Relaxed point defects in Cd3Se2S5Mg4 (I-4m2)

Each is one defect in a periodic cell, named by the atoms that it adds and removes. Nearby atoms may have rearranged, and its site needn't be the most stable one. Unless it was free, the lattice is the bulk crystal's, which may come from another functional.

Cd in place of one Se atom (Cd28Mg36S45Se17, charge +3, atomic moments summing to 0.5 μB), relaxed in r2SCAN:
126
Lattice="12.3974 0 0 0 12.3974 0 6.1987 6.1987 20.2638" pbc="T T T"
Cd 4.126 4.191 0.025
Cd 4.117 12.34 0.022
Cd 0.039 8.265 0.061
Cd 10.758 2.071 0.228
Se 4.11 2.066 1.62
Se 8.328 2.068 1.564
Se 4.153 6.222 1.647
Se 4.149 10.309 1.645
Se 8.254 6.244 1.669
Se 12.404 6.157 1.687
Se 8.251 10.291 1.671
Se 12.401 10.373 1.687
Cd 6.136 2.065 3.334
Cd 2.126 6.228 3.295
Cd 6.188 6.227 3.323
Cd 10.301 6.231 3.299
Cd 2.124 10.297 3.295
Cd 6.183 10.303 3.323
Cd 10.299 10.297 3.3
Cd 2.476 2.063 3.621
Cd 9.957 2.065 3.638
S 6.222 4.132 4.769
S 2.081 4.178 4.811
S 10.341 4.181 4.809
S 2.067 8.263 4.786
S 6.202 8.265 4.81
S 10.341 8.264 4.789
S 2.08 12.347 4.811
S 10.34 12.346 4.811
S 6.221 12.397 4.771
Mg 4.134 8.263 6.147
Mg 8.271 8.264 6.148
Mg 12.406 8.264 6.144
Mg 12.414 4.135 6.181
Mg 4.172 4.169 6.177
Mg 8.254 4.166 6.184
Mg 4.171 12.357 6.179
Mg 8.253 12.362 6.186
Mg 12.413 12.391 6.182
S 4.144 14.462 7.425
S 8.278 14.463 7.435
S 4.146 6.215 7.478
S 8.271 6.215 7.479
S 12.406 6.203 7.462
S 4.145 10.311 7.479
S 8.271 10.313 7.48
S 12.405 10.323 7.463
S 12.407 14.462 7.455
Mg 6.208 6.21 8.836
Mg 10.343 6.205 8.824
Mg 14.471 6.203 8.823
Mg 6.207 10.317 8.837
Mg 10.343 10.321 8.825
Mg 14.47 10.324 8.824
Mg 6.207 14.463 8.802
Mg 10.336 14.463 8.813
Mg 14.483 14.463 8.807
S 6.205 4.125 10.132
S 10.339 4.129 10.131
S 14.477 4.127 10.131
S 6.205 12.403 10.132
S 10.338 12.399 10.13
S 14.477 12.401 10.131
S 6.205 8.263 10.167
S 10.341 8.263 10.152
S 14.471 8.263 10.151
Mg 4.141 4.125 11.472
Mg 8.273 4.129 11.465
Mg 12.407 4.126 11.46
Mg 4.136 8.264 11.487
Mg 8.277 8.264 11.485
Mg 12.406 8.264 11.481
Mg 4.141 12.405 11.472
Mg 8.273 12.4 11.466
Mg 12.407 12.403 11.46
S 4.135 6.189 12.823
S 8.272 6.19 12.816
S 12.4 6.188 12.809
S 4.135 10.34 12.822
S 8.272 10.339 12.817
S 12.402 10.342 12.809
S 4.144 14.464 12.836
S 8.274 14.463 12.814
S 12.411 14.464 12.811
Mg 6.207 6.183 14.117
Mg 10.338 6.187 14.125
Mg 14.459 6.184 14.118
Mg 6.206 10.349 14.117
Mg 10.34 10.343 14.125
Mg 14.461 10.347 14.119
Mg 6.219 14.466 14.135
Mg 10.345 14.464 14.121
Mg 14.464 14.465 14.134
S 6.198 8.266 15.457
S 10.333 8.265 15.457
S 14.426 8.265 15.454
S 6.221 12.396 15.504
S 10.346 12.405 15.474
S 14.465 12.396 15.5
S 6.22 16.535 15.504
S 10.344 16.523 15.475
S 14.464 16.534 15.501
Cd 16.509 8.268 16.82
Cd 8.267 8.268 16.886
Cd 12.378 8.263 16.936
Cd 8.307 12.439 16.949
Cd 16.54 12.51 16.902
Cd 16.539 16.429 16.902
Cd 12.389 12.413 16.96
Cd 8.304 16.493 16.951
Cd 12.387 16.513 16.96
Se 8.321 6.221 18.569
Se 12.325 6.207 18.594
Se 16.432 6.228 18.621
Se 8.33 10.313 18.569
Se 12.329 10.321 18.593
Se 16.436 10.31 18.618
Se 8.257 14.465 18.649
Se 12.406 14.463 18.615
Se 16.57 14.469 18.67
Cd 6.264 10.719 19.988
Cd 6.258 18.211 19.99
Cd 10.35 14.464 20.239
Cd 14.451 14.468 20.235
Cd 14.287 10.495 20.255
Cd 14.283 18.437 20.256

Cd in place of one Se atom (Cd28Mg36S45Se17, charge -1, atomic moments summing to 0.5 μB), relaxed in r2SCAN:
126
Lattice="12.3974 0 0 0 12.3974 0 6.1987 6.1987 20.2638" pbc="T T T"
Cd 8.278 8.269 -0.002
Cd 4.123 0.083 0.093
Cd 8.342 0.093 0.09
Cd 4.054 4.04 0.09
Cd 8.276 4.047 0.093
Cd 12.397 8.263 0.145
Se 12.39 5.963 1.485
Se 12.403 10.564 1.486
Cd 12.398 2.074 1.595
Se 4.111 6.188 1.637
Se 8.272 6.198 1.638
Se 4.126 10.331 1.638
Se 8.286 10.342 1.637
Se 3.881 2.06 1.832
Se 8.519 2.071 1.833
Cd 6.199 2.066 3.168
Cd 1.982 6.155 3.207
Cd 10.404 6.18 3.208
Cd 1.994 10.346 3.207
Cd 10.414 10.369 3.208
Cd 6.191 6.193 3.254
Cd 6.206 10.336 3.254
Cd 1.692 1.993 3.688
Cd 10.708 2.131 3.69
S 2.04 8.25 4.712
S 10.358 8.276 4.714
S 6.197 4.122 4.755
S 6.199 8.264 4.756
S 6.201 12.407 4.756
S 2.076 4.214 4.899
S 10.324 12.31 4.901
S 10.316 4.293 4.955
S 2.084 12.231 4.955
Mg 4.173 4.149 6.127
Mg 8.207 4.166 6.147
Mg 4.115 8.257 6.053
Mg 8.283 8.272 6.054
Mg 12.398 8.264 6.078
Mg 4.192 12.36 6.148
Mg 8.225 12.378 6.128
Mg 12.41 4.207 6.205
Mg 12.388 12.319 6.206
S 4.153 6.227 7.462
S 8.236 6.246 7.471
S 12.404 6.266 7.524
S 4.161 10.28 7.473
S 8.245 10.301 7.464
S 12.393 10.259 7.526
S 4.155 14.459 7.454
S 8.243 14.465 7.453
S 12.398 14.462 7.455
Mg 6.194 6.234 8.821
Mg 10.306 6.224 8.794
Mg 14.492 6.223 8.803
Mg 6.204 10.293 8.822
Mg 10.304 10.304 8.803
Mg 14.49 10.302 8.798
Mg 6.199 14.463 8.811
Mg 10.317 14.464 8.768
Mg 14.479 14.461 8.769
S 6.199 4.142 10.138
S 10.317 4.136 10.101
S 14.478 4.133 10.107
S 6.198 12.386 10.137
S 10.318 12.395 10.106
S 14.48 12.391 10.104
S 6.2 8.263 10.203
S 10.309 8.262 10.17
S 14.487 8.263 10.172
Mg 12.395 4.134 11.419
Mg 12.4 12.396 11.419
Mg 4.129 4.133 11.471
Mg 8.271 4.135 11.469
Mg 4.132 8.267 11.528
Mg 8.268 8.262 11.527
Mg 12.398 8.264 11.47
Mg 4.128 12.394 11.472
Mg 8.269 12.397 11.47
S 12.398 14.464 12.74
S 4.13 6.182 12.83
S 8.273 6.181 12.833
S 12.399 6.178 12.769
S 4.125 10.348 12.835
S 8.271 10.347 12.828
S 12.396 10.351 12.768
S 4.117 14.463 12.8
S 8.281 14.465 12.8
Mg 10.36 6.18 14.149
Mg 14.44 6.174 14.145
Mg 14.435 10.35 14.148
Mg 10.356 10.356 14.145
Mg 6.199 14.465 14.122
Mg 10.369 14.459 14.129
Mg 14.426 14.471 14.13
Mg 6.201 6.188 14.169
Mg 6.199 10.343 14.168
S 10.406 8.271 15.422
S 14.391 8.259 15.421
S 6.2 8.266 15.467
S 6.199 12.421 15.464
S 10.366 12.413 15.475
S 14.4 12.42 15.458
S 6.199 16.508 15.465
S 10.395 16.509 15.46
S 14.429 16.515 15.476
Cd 16.466 8.25 16.896
Cd 8.332 8.286 16.897
Cd 16.496 12.484 16.92
Cd 8.299 16.451 16.924
Cd 12.399 8.266 17.044
Cd 8.28 12.468 16.958
Cd 16.515 16.464 16.958
Cd 12.39 12.355 17.059
Cd 12.405 16.573 17.059
Se 8.475 6.171 18.442
Se 16.316 10.366 18.437
Se 16.458 6.178 18.507
Se 8.336 10.358 18.507
Se 12.398 14.464 18.636
Se 12.434 6.233 18.726
Se 12.362 10.299 18.726
Se 8.226 14.472 18.651
Se 16.567 14.459 18.651
Cd 6.304 6.506 19.849
Cd 6.089 10.025 19.841
Cd 10.318 14.458 20.261

Se in place of one Cd atom (Cd53Mg72S90Se37, charge +2), relaxed in r2SCAN:
252
Lattice="-12.3974 12.3974 0 -8.2649 -16.5299 0 -2.0662 -2.0662 20.2638" pbc="T T T"
Cd -12.387 -8.254 0
Cd -8.266 -8.281 0.006
Cd -8.289 -4.146 0.004
Cd -16.487 0.041 -0.001
Cd -12.375 0.014 0.003
Se -0.001 0 -0.002
Cd -12.397 4.148 0.006
Cd -8.275 4.122 0
Cd -4.173 4.173 0.001
Cd -8.225 8.227 0.001
Cd -16.476 -4.131 0.086
Cd -4.188 0.001 0.083
Se -8.265 -14.512 1.583
Se -8.266 -10.379 1.643
Se -12.401 -10.315 1.643
Se -16.527 -6.229 1.64
Se -12.402 -6.191 1.632
Se -8.269 -6.219 1.635
Se -4.138 -6.21 1.642
Se -12.4 -2.06 1.627
Se -8.262 -2.071 1.628
Se -4.135 -2.096 1.638
Se -16.527 -2.033 1.64
Se -16.524 2.08 1.644
Se -12.393 2.087 1.635
Se -8.259 2.059 1.632
Se -4.134 2.097 1.639
Se -12.396 6.247 1.641
Se -8.26 6.184 1.642
Se -12.395 10.377 1.583
Cd -10.406 -14.476 3.325
Cd -14.463 -10.331 3.289
Cd -10.341 -10.317 3.279
Cd -6.189 -10.319 3.277
Cd -18.521 -6.188 3.325
Cd -14.439 -6.202 3.292
Cd -10.333 -6.194 3.277
Cd -6.209 -6.201 3.281
Cd -18.523 -2.079 3.323
Cd -14.436 -2.06 3.29
Cd -10.331 -2.066 3.273
Cd -6.224 -2.072 3.29
Cd -2.139 -2.054 3.32
Cd -14.452 2.07 3.281
Cd -10.328 2.062 3.277
Cd -6.222 2.07 3.292
Cd -14.474 6.188 3.276
Cd -10.321 6.184 3.277
S -10.316 -12.403 4.759
S -14.468 -8.265 4.774
S -10.332 -8.264 4.768
S -6.201 -8.268 4.772
S -18.61 -4.133 4.789
S -14.47 -4.131 4.768
S -10.331 -4.13 4.767
S -6.194 -4.136 4.772
S -18.613 -0.006 4.759
S -14.468 0.004 4.771
S -10.332 -0.002 4.767
S -6.192 -0.002 4.769
S -2.053 -0.001 4.789
S -14.46 4.138 4.771
S -10.33 4.132 4.768
S -6.194 4.133 4.775
S -14.447 8.272 4.758
S -10.347 8.269 4.758
Mg -12.396 -12.397 6.112
Mg -8.266 -12.397 6.125
Mg -16.531 -8.266 6.111
Mg -12.397 -8.264 6.111
Mg -8.267 -8.264 6.11
Mg -16.516 -4.132 6.128
Mg -12.395 -4.132 6.108
Mg -8.267 -4.133 6.108
Mg -4.131 -4.133 6.108
Mg -16.531 0.001 6.109
Mg -12.396 0.001 6.109
Mg -8.268 -0.001 6.107
Mg -4.146 -0.001 6.128
Mg -16.529 4.133 6.108
Mg -12.395 4.131 6.111
Mg -8.265 4.131 6.111
Mg -12.397 8.264 6.125
Mg -20.663 -4.133 6.154
S -12.392 -10.333 7.441
S -8.266 -10.332 7.444
S -16.534 -6.201 7.444
S -12.397 -6.198 7.441
S -8.265 -6.199 7.442
S -4.127 -6.196 7.439
S -16.535 -2.063 7.443
S -12.399 -2.066 7.441
S -8.265 -2.066 7.44
S -4.127 -2.069 7.445
S -16.536 2.066 7.439
S -12.399 2.067 7.444
S -8.265 2.065 7.441
S -4.128 2.068 7.445
S -12.397 6.2 7.445
S -8.27 6.201 7.439
S -8.265 -14.46 7.456
S -12.397 10.326 7.456
Mg -10.335 -14.458 8.802
Mg -14.464 -10.331 8.786
Mg -10.331 -10.327 8.796
Mg -6.199 -10.328 8.794
Mg -18.591 -6.202 8.801
Mg -14.46 -6.201 8.79
Mg -10.331 -6.197 8.79
Mg -6.199 -6.198 8.786
Mg -18.591 -2.061 8.802
Mg -14.461 -2.064 8.791
Mg -10.332 -2.066 8.787
Mg -6.203 -2.068 8.788
Mg -2.07 -2.07 8.802
Mg -14.466 2.063 8.789
Mg -10.332 2.063 8.789
Mg -6.203 2.07 8.79
Mg -14.464 6.193 8.793
Mg -10.33 6.192 8.794
S -10.331 -12.394 10.137
S -14.46 -8.267 10.129
S -10.329 -8.261 10.134
S -6.199 -8.261 10.131
S -18.592 -4.132 10.13
S -14.464 -4.133 10.128
S -10.333 -4.131 10.13
S -6.202 -4.132 10.128
S -18.596 0.004 10.136
S -14.467 -0.001 10.134
S -10.334 -0.002 10.131
S -6.202 0 10.126
S -2.067 0.001 10.131
S -14.466 4.13 10.133
S -10.33 4.128 10.135
S -6.201 4.135 10.132
S -14.464 8.26 10.133
S -10.327 8.26 10.131
Mg -12.401 -12.394 11.474
Mg -8.263 -12.394 11.475
Mg -16.524 -8.267 11.47
Mg -12.395 -8.265 11.475
Mg -8.264 -8.262 11.476
Mg -20.659 -4.129 11.462
Mg -16.525 -4.133 11.471
Mg -12.398 -4.133 11.472
Mg -8.269 -4.133 11.469
Mg -4.138 -4.138 11.462
Mg -16.529 -0.001 11.479
Mg -12.399 0 11.474
Mg -8.269 -0.001 11.468
Mg -4.139 0.003 11.461
Mg -16.532 4.13 11.473
Mg -12.397 4.128 11.472
Mg -8.265 4.132 11.478
Mg -12.394 8.26 11.462
S -12.399 -14.469 12.818
S -8.263 -14.469 12.818
S -16.533 -10.327 12.825
S -12.398 -10.331 12.822
S -8.266 -10.33 12.822
S -20.658 -6.199 12.807
S -16.532 -6.2 12.82
S -12.398 -6.198 12.821
S -8.264 -6.193 12.826
S -4.136 -6.194 12.82
S -16.534 -2.073 12.825
S -12.398 -2.067 12.821
S -8.265 -2.067 12.82
S -4.137 -2.067 12.807
S -16.53 2.067 12.822
S -12.397 2.066 12.822
S -8.262 2.06 12.823
S -12.395 6.203 12.818
Mg -10.331 -14.451 14.135
Mg -18.596 -6.198 14.14
Mg -6.2 -2.067 14.138
Mg -2.067 -2.066 14.109
Mg -14.464 6.185 14.135
Mg -14.463 -10.332 14.154
Mg -10.331 -10.332 14.154
Mg -6.199 -10.332 14.152
Mg -14.462 -6.2 14.155
Mg -10.333 -6.2 14.157
Mg -6.201 -6.2 14.155
Mg -18.596 -2.066 14.155
Mg -14.463 -2.066 14.156
Mg -10.334 -2.066 14.155
Mg -14.463 2.067 14.153
Mg -10.331 2.066 14.153
Mg -6.199 2.064 14.152
Mg -10.331 6.201 14.153
S -10.332 -16.544 15.475
S -14.464 -12.403 15.489
S -10.33 -12.405 15.494
S -14.465 -8.266 15.495
S -10.335 -8.268 15.493
S -6.205 -8.264 15.493
S -18.602 -8.249 15.506
S -18.602 -4.148 15.507
S -14.467 -4.135 15.495
S -10.331 -4.131 15.494
S -6.195 -4.117 15.505
S -18.592 -0.003 15.493
S -14.462 0.003 15.492
S -10.332 0.001 15.495
S -6.194 -0.016 15.505
S -14.464 4.14 15.494
S -10.331 4.137 15.489
S -14.463 8.278 15.474
Cd -4.121 -4.208 16.938
Cd -20.676 -4.056 16.941
Cd -4.122 0.073 16.94
Cd -12.41 8.19 16.94
Cd -12.402 -12.375 16.971
Cd -8.259 -12.375 16.972
Cd -16.516 -8.274 16.987
Cd -12.396 -8.267 16.988
Cd -8.273 -8.276 16.983
Cd -16.517 -4.119 16.989
Cd -12.399 -4.134 16.989
Cd -8.28 -4.146 16.988
Cd -16.523 0.011 16.983
Cd -12.401 0.001 16.987
Cd -8.28 0.009 16.986
Cd -16.536 4.109 16.971
Cd -12.394 4.109 16.971
Cd -8.265 4.132 16.975
Se -12.43 -14.462 18.624
Se -8.235 -14.461 18.626
Se -16.514 -10.336 18.621
Se -12.392 -10.337 18.631
Se -8.27 -10.338 18.633
Se -16.58 -6.198 18.623
Se -12.42 -6.201 18.627
Se -8.29 -6.207 18.624
Se -4.164 -6.201 18.624
Se -16.507 -2.058 18.625
Se -12.376 -2.065 18.627
Se -8.219 -2.067 18.622
Se -16.526 2.073 18.633
Se -12.403 2.071 18.63
Se -8.28 2.07 18.622
Se -12.365 6.196 18.624
Se -20.711 -6.198 18.681
Se -4.088 -2.068 18.677
Cd -10.334 -14.407 20.181
Cd -14.463 6.143 20.179
Cd -6.199 -10.33 20.256
Cd -14.48 -6.194 20.259
Cd -6.242 -6.237 20.261
Cd -10.317 -2.071 20.259

One Se vacancy (Cd54Mg72S90Se35, charge -2), relaxed in r2SCAN:
251
Lattice="-12.3974 12.3974 0 -8.2649 -16.5299 0 -2.0662 -2.0662 20.2638" pbc="T T T"
Cd -8.26 -8.629 0.015
Cd -8.288 -4.282 0.012
Cd -16.686 -4.066 -0.001
Cd -12.465 -4.082 0.011
Cd -16.67 -0.067 -0.002
Cd -8.223 -0.051 0.02
Cd -12.438 0.051 0.021
Cd -8.197 4.081 0.011
Cd -12.375 4.281 0.013
Cd -12.402 8.628 0.014
Cd -8.271 -15.807 0.109
Cd -8.26 -13.121 0.11
Se -8.247 -10.743 1.562
Se -12.363 -10.346 1.606
Se -8.267 -6.411 1.565
Se -16.564 -6.182 1.607
Se -12.405 -6.183 1.611
Se -4.133 -6.2 1.599
Se -8.346 -2.159 1.615
Se -4.144 -2.041 1.611
Se -16.519 2.041 1.612
Se -12.316 2.159 1.616
Se -8.258 6.184 1.61
Se -12.396 6.411 1.565
Se -12.413 10.742 1.561
Se -16.977 -2.065 1.711
Se -12.607 -2.023 1.66
Se -8.055 2.022 1.659
Se -3.686 2.068 1.708
Cd -10.275 -10.423 3.246
Cd -6.219 -10.425 3.241
Cd -14.434 -10.34 3.231
Cd -14.494 -6.187 3.233
Cd -10.314 -6.233 3.224
Cd -6.216 -6.233 3.22
Cd -18.651 -6.107 3.246
Cd -14.817 -2.061 3.209
Cd -10.466 -2.075 3.206
Cd -6.236 -2.065 3.214
Cd -2.045 -1.973 3.241
Cd -14.426 2.064 3.214
Cd -10.194 2.075 3.206
Cd -5.844 2.061 3.21
Cd -14.448 6.23 3.219
Cd -10.349 6.233 3.223
Cd -9.613 -14.463 3.276
Cd -19.319 -2.062 3.277
S -14.465 -8.264 4.734
S -10.319 -8.299 4.72
S -6.201 -8.302 4.714
S -14.492 -4.112 4.73
S -10.343 -4.145 4.714
S -6.212 -4.149 4.711
S -14.479 -0.001 4.722
S -10.329 0 4.711
S -6.181 0 4.722
S -14.452 4.147 4.712
S -10.317 4.145 4.714
S -6.172 4.114 4.729
S -14.461 8.299 4.713
S -10.342 8.299 4.719
S -10.358 -12.387 4.826
S -18.571 -4.141 4.824
S -18.563 0.011 4.825
S -2.099 -0.009 4.822
Mg -12.413 -4.126 6.038
Mg -8.273 -4.128 6.043
Mg -4.134 -4.124 6.04
Mg -12.404 -0.007 6.029
Mg -8.256 0.004 6.032
Mg -16.528 4.124 6.04
Mg -12.389 4.129 6.041
Mg -8.248 4.127 6.042
Mg -12.402 -12.389 6.107
Mg -8.263 -12.387 6.076
Mg -16.541 -8.256 6.056
Mg -12.387 -8.273 6.053
Mg -8.259 -8.28 6.059
Mg -20.666 -4.142 6.076
Mg -16.528 -4.139 6.106
Mg -16.518 0.015 6.099
Mg -4.143 -0.015 6.101
Mg -12.402 8.28 6.059
S -8.266 -14.462 7.441
S -12.421 -10.308 7.449
S -8.265 -10.309 7.45
S -16.511 -6.219 7.448
S -12.393 -6.192 7.398
S -8.264 -6.193 7.397
S -4.131 -6.199 7.389
S -12.384 -2.063 7.401
S -8.268 -2.062 7.397
S -4.16 -2.095 7.443
S -16.502 2.093 7.44
S -12.392 2.06 7.391
S -8.276 2.061 7.403
S -12.396 6.192 7.396
S -8.271 6.194 7.403
S -12.402 10.31 7.449
S -16.498 -2.06 7.451
S -4.165 2.062 7.451
Mg -10.328 -6.192 8.744
Mg -6.195 -6.194 8.741
Mg -10.326 -2.064 8.748
Mg -10.336 2.059 8.746
Mg -14.464 6.196 8.742
Mg -10.336 6.194 8.75
Mg -10.338 -14.463 8.757
Mg -14.484 -10.321 8.772
Mg -10.338 -10.322 8.764
Mg -6.19 -10.324 8.757
Mg -18.595 -6.205 8.764
Mg -14.444 -6.205 8.765
Mg -18.591 -2.065 8.754
Mg -14.438 -2.064 8.768
Mg -6.218 -2.076 8.772
Mg -2.077 -2.077 8.764
Mg -14.441 2.072 8.762
Mg -6.222 2.064 8.774
S -10.342 -12.389 10.113
S -14.464 -8.26 10.127
S -6.192 -8.25 10.104
S -10.338 -8.245 10.11
S -18.582 -4.135 10.111
S -14.437 -4.133 10.112
S -10.33 -4.127 10.102
S -6.212 -4.143 10.116
S -18.583 0.007 10.109
S -14.437 0.006 10.113
S -10.336 -0.003 10.103
S -6.224 -0.006 10.118
S -2.078 -0.005 10.11
S -14.447 4.136 10.107
S -10.334 4.121 10.098
S -6.221 4.135 10.116
S -14.469 8.246 10.113
S -10.329 8.25 10.112
Mg -8.264 -12.392 11.444
Mg -8.264 -8.257 11.441
Mg -20.662 -4.132 11.444
Mg -16.515 -4.131 11.446
Mg -16.517 0 11.446
Mg -16.522 4.132 11.444
Mg -12.408 -12.392 11.457
Mg -16.535 -8.259 11.462
Mg -12.396 -8.252 11.464
Mg -12.385 -4.13 11.466
Mg -8.273 -4.137 11.462
Mg -4.137 -4.141 11.46
Mg -12.387 -0.003 11.469
Mg -8.28 -0.002 11.466
Mg -4.142 -0.002 11.455
Mg -12.39 4.124 11.46
Mg -8.278 4.129 11.463
Mg -12.399 8.256 11.457
S -12.41 -14.462 12.795
S -8.26 -14.459 12.788
S -16.533 -10.332 12.798
S -12.408 -10.318 12.8
S -8.258 -10.317 12.79
S -20.656 -6.201 12.791
S -16.513 -6.191 12.801
S -12.395 -6.187 12.818
S -8.279 -6.201 12.805
S -4.139 -6.213 12.803
S -16.508 -2.065 12.793
S -12.391 -2.067 12.816
S -8.285 -2.069 12.803
S -4.143 -2.072 12.796
S -16.513 2.068 12.794
S -12.392 2.058 12.814
S -8.286 2.063 12.806
S -12.386 6.183 12.803
Mg -10.332 -14.47 14.146
Mg -10.33 -10.316 14.135
Mg -6.188 -10.321 14.139
Mg -18.591 -6.19 14.141
Mg -6.208 -6.214 14.149
Mg -18.588 -2.066 14.134
Mg -6.208 -2.066 14.145
Mg -2.066 -2.059 14.148
Mg -6.207 2.062 14.147
Mg -14.461 6.181 14.14
Mg -14.473 -10.314 14.154
Mg -14.461 -6.189 14.171
Mg -10.331 -6.189 14.171
Mg -14.461 -2.071 14.165
Mg -10.332 -2.064 14.175
Mg -14.462 2.053 14.164
Mg -10.335 2.061 14.178
Mg -10.323 6.185 14.158
S -10.33 -12.381 15.441
S -14.463 8.248 15.442
S -10.331 -16.529 15.467
S -14.488 -12.39 15.455
S -18.573 -8.267 15.454
S -14.467 -8.255 15.502
S -10.341 -8.258 15.491
S -6.199 -8.269 15.499
S -18.581 -4.125 15.463
S -14.459 -4.126 15.512
S -10.33 -4.125 15.511
S -6.229 -4.142 15.459
S -18.566 0.008 15.455
S -14.463 -0.011 15.507
S -10.334 -0.005 15.513
S -6.215 -0.004 15.465
S -14.453 4.119 15.49
S -10.328 4.126 15.506
Cd -8.252 -12.415 16.95
Cd -4.143 -4.118 16.95
Cd -12.407 -12.409 16.95
Cd -12.399 -8.271 17.019
Cd -8.276 -8.278 17.007
Cd -16.545 -8.236 17.011
Cd -20.649 -4.132 17.007
Cd -16.547 -4.126 17.006
Cd -12.391 -4.124 17.025
Cd -8.251 -4.107 17.023
Cd -16.543 -0.025 17.019
Cd -12.404 -0.01 17.025
Cd -8.248 -0.004 17.008
Cd -4.145 0.001 17.007
Cd -16.518 4.142 17.006
Cd -12.398 4.135 17.021
Cd -8.25 4.107 17.014
Cd -12.386 8.278 16.952
Se -12.309 -14.437 18.578
Se -8.338 -14.44 18.584
Se -12.375 -10.359 18.622
Se -8.279 -10.362 18.619
Se -16.531 -10.329 18.616
Se -20.751 -6.224 18.581
Se -8.287 -6.202 18.63
Se -4.119 -6.171 18.619
Se -4.058 -2.091 18.581
Se -16.508 2.068 18.63
Se -12.42 6.224 18.621
Se -16.612 -6.178 18.659
Se -12.438 -6.199 18.651
Se -16.586 -2.075 18.669
Se -12.397 -2.066 18.676
Se -8.206 -2.055 18.669
Se -8.184 2.048 18.658
Se -12.357 2.064 18.651
Cd -14.451 -10.337 20.25
Cd -6.192 -6.173 20.247
Cd -18.603 2.039 20.246
Cd -10.345 6.207 20.25
Cd -14.306 -14.525 20.259
Cd -6.056 -1.999 20.261
